Relaxed surfaces of ZrTi3Si2Mn6 (P3m1)

Miller indices refer to the conventional cell with roughly a = 5.0 Å, c = 7.8 Å. A slab's termination, or an adsorbate's site, needn't be the most stable one. Unless it was free, the lattice is the bulk crystal's, which may come from another functional.

A (0001) slab (24 Mn, 8 Si, 12 Ti and 4 Zr atoms, net moment 10 μB), relaxed in r2SCAN with the first 22 atoms held:
48
Lattice="5.0148 0 0 0 8.3514 0 0 0 31.1561" pbc="T T F"
Ti 0 2.803 12.039
Ti 2.507 6.978 12.039
Mn 1.271 0.753 13.534
Mn 3.744 0.753 13.534
Mn 2.507 2.78 13.544
Mn 1.237 4.928 13.534
Mn 3.778 4.928 13.534
Mn 0 6.956 13.544
Ti 0 2.812 15.033
Ti 2.507 6.988 15.033
Si 0 0.029 15.578
Si 2.507 4.205 15.578
Zr 2.507 1.392 16.093
Zr 0 5.568 16.093
Mn 0 1.442 17.628
Mn 1.233 3.454 17.632
Mn 3.782 3.454 17.632
Mn 2.507 5.617 17.628
Mn 1.275 7.629 17.632
Mn 3.74 7.629 17.632
Ti 2.507 1.413 19.168
Ti 0 5.589 19.168
Si 0 8.339 7.579
Zr 2.507 1.193 8.068
Zr 0 5.652 8.092
Mn 0 1.466 9.508
Mn 1.257 3.466 9.54
Mn 3.758 3.466 9.54
Mn 2.507 5.579 9.555
Mn 1.269 7.59 9.587
Mn 3.746 7.59 9.587
Ti 2.507 1.394 11.054
Ti 0 5.575 11.064
Si 0 0.036 11.534
Si 2.507 4.196 11.566
Si 0 0.016 19.604
Si 2.507 4.186 19.64
Ti 2.507 6.985 20.131
Ti 0 2.806 20.161
Mn 1.243 4.978 21.591
Mn 3.772 4.978 21.591
Mn 0 6.98 21.623
Mn 1.255 0.731 21.665
Mn 3.76 0.731 21.665
Mn 2.507 2.755 21.694
Ti 0 3.14 22.926
Ti 2.507 6.715 22.923
Si 2.507 4.2 23.573

A (11-20) slab (30 Mn, 10 Si, 15 Ti and 5 Zr atoms, net moment 16.7 μB), relaxed in r2SCAN with the first 16 atoms held:
60
Lattice="8.0781 0 0 -0.0098 8.6034 0 0 0 27.1315" pbc="T T F"
Mn 6.017 0.587 12.307
Mn 2.025 7.75 12.33
Mn 2.033 3.466 12.406
Mn 6.022 4.903 12.368
Mn 6.008 6.969 13.54
Mn 2.033 1.311 13.603
Ti 4.517 2.698 13.562
Ti 7.511 2.697 13.56
Zr 0.489 5.58 13.587
Ti 3.565 5.573 13.575
Si 4.014 8.437 13.567
Si 8.05 8.433 13.561
Mn 6.008 4.806 14.741
Mn 6.022 0.519 14.802
Mn 2.025 3.365 14.764
Mn 2.023 7.685 14.84
Mn 2.504 3.931 7.352
Mn 5.685 4.683 7.384
Mn 2 1.38 8.577
Mn 5.993 7.175 8.618
Zr 0.461 5.75 8.697
Ti 7.472 2.758 8.823
Si 8.042 8.596 8.815
Si 3.984 0.001 8.906
Ti 4.555 2.677 8.899
Ti 3.556 5.83 8.949
Mn 2.014 3.5 9.726
Mn 6.031 4.908 9.777
Mn 6.025 0.725 9.905
Mn 1.982 7.832 9.97
Si 0.001 4.228 11.087
Si 4.007 4.207 11.138
Mn 2.016 5.678 11.133
Ti 7.535 7.044 11.122
Zr 0.49 1.377 11.17
Ti 3.579 1.366 11.228
Mn 6.038 2.791 11.172
Ti 4.517 7.078 11.181
Ti 4.501 6.904 15.923
Zr 0.492 1.214 16.011
Ti 3.562 1.187 15.961
Mn 6.02 2.606 15.983
Si 4.023 4.064 15.99
Si 8.037 4.079 16.042
Mn 2.008 5.502 16.023
Ti 7.523 6.898 15.983
Mn 6.016 0.418 17.163
Mn 1.978 7.536 17.253
Mn 2.024 3.366 17.385
Mn 6.013 4.778 17.363
Ti 4.514 2.436 18.184
Si 4.014 8.257 18.244
Ti 7.533 2.494 18.31
Ti 3.518 5.545 18.259
Si 8 8.28 18.315
Mn 5.996 6.882 18.445
Zr 0.484 5.51 18.483
Mn 2.006 1.098 18.584
Mn 5.742 4.315 19.721
Mn 2.341 3.491 19.797

A (11-22) slab (30 Mn, 10 Si, 15 Ti and 5 Zr atoms, net moment 13.1 μB), relaxed in r2SCAN with the first 22 atoms held:
60
Lattice="8.6034 0 0 -0.1564 9.4399 0 0 0 24.7077" pbc="T T F"
Mn 6.026 1.399 10.876
Mn 7.304 6.137 10.959
Ti 1.696 2.673 11.666
Ti 3.044 7.468 11.728
Mn 8.189 0.778 11.903
Si 4.564 3.14 11.947
Mn 3.873 0.755 11.96
Mn 0.93 5.497 12.018
Mn 5.25 5.533 11.951
Si 0.181 7.859 11.954
Zr 7.418 3.567 12.235
Ti 5.92 8.287 12.206
Mn 1.807 0.14 12.959
Mn 3.085 4.878 13.042
Ti 6.081 1.414 13.748
Ti 7.428 6.209 13.811
Si 0.345 1.881 14.03
Mn 1.031 4.274 14.034
Si 4.565 6.6 14.037
Mn 8.101 8.935 14.043
Mn 3.814 8.959 13.986
Mn 5.314 4.237 14.101
Mn 4.022 3.299 7.576
Mn 7.953 3.33 7.637
Ti 1.632 5.24 7.634
Mn 0.645 8.018 7.679
Mn 5.17 8.17 7.662
Ti 3.048 0.557 7.78
Si 4.375 5.72 7.829
Si 0.21 0.892 7.921
Zr 7.202 6.005 8.051
Ti 5.978 1.266 8.245
Mn 1.71 2.727 8.684
Mn 2.932 7.446 8.791
Ti 5.953 3.955 9.647
Ti 7.252 8.703 9.717
Mn 3.844 2.032 9.769
Mn 0.856 6.822 9.81
Mn 8.096 2.026 9.871
Si 0.193 4.413 9.869
Mn 5.189 6.765 9.905
Si 4.399 9.097 9.91
Ti 1.696 0.111 10.167
Zr 3.041 4.819 10.15
Zr 3.183 2.307 14.322
Ti 1.715 7.039 14.274
Mn 6.074 8.345 14.994
Mn 7.458 3.571 15.136
Ti 1.855 0.154 15.765
Ti 3.148 4.931 15.767
Si 4.799 0.615 16.013
Si 0.305 5.374 16.035
Ti 6.171 5.74 16.115
Mn 8.24 7.712 16.106
Mn 1.05 2.944 16.297
Mn 5.394 2.954 16.262
Mn 4.019 7.659 16.267
Zr 7.58 0.979 16.383
Mn 1.86 6.973 17.149
Mn 3.219 2.075 17.334

A (01-12) slab (24 Mn, 8 Si, 12 Ti and 4 Zr atoms, net moment 11 μB), relaxed in r2SCAN with the first 18 atoms held:
48
Lattice="4.8707 0 0 0.3086 11.7907 0 0 0 26.4969" pbc="T T F"
Ti 0.106 1.705 11.207
Mn 2.603 5.606 11.309
Si 2.59 3.122 11.791
Si 0.303 9.022 11.792
Mn 2.557 0.657 12.278
Zr 0.179 4.529 12.408
Mn 1.512 7.128 12.745
Mn 3.872 7.146 12.757
Ti 2.778 9.76 13.106
Ti 0.406 11.448 13.391
Mn 3.865 2.244 13.771
Mn 1.369 2.262 13.776
Ti 2.687 4.836 14.152
Mn 0.314 8.738 14.254
Si 2.576 0.363 14.737
Si 0.301 6.253 14.737
Mn 0.267 3.788 15.224
Zr 2.76 7.661 15.354
Ti 0.164 5.272 7.827
Mn 1.407 7.814 7.783
Mn 3.825 7.772 7.852
Mn 4.867 2.374 8.251
Ti 2.776 10.32 8.481
Si 2.588 5.931 8.902
Si 0.315 11.763 8.865
Mn 0.327 9.328 9.291
Zr 2.45 1.389 9.475
Mn 1.312 4.001 9.762
Mn 3.793 3.984 9.77
Ti 0.196 6.649 10.182
Ti 2.71 8.359 10.488
Mn 1.595 10.912 10.834
Mn 3.983 10.946 10.869
Mn 1.559 10.296 15.718
Mn 4.085 10.26 15.688
Ti 0.155 1.042 16.043
Ti 2.678 2.767 16.316
Mn 1.564 5.375 16.769
Mn 3.966 5.414 16.761
Ti 0.414 8.015 16.992
Mn 2.528 0.067 17.241
Si 0.278 3.455 17.625
Si 2.85 9.404 17.644
Mn 2.854 7.031 18.299
Zr 0.389 10.767 18.291
Mn 1.468 1.588 18.727
Mn 3.905 1.641 18.685
Ti 2.705 4.108 18.707
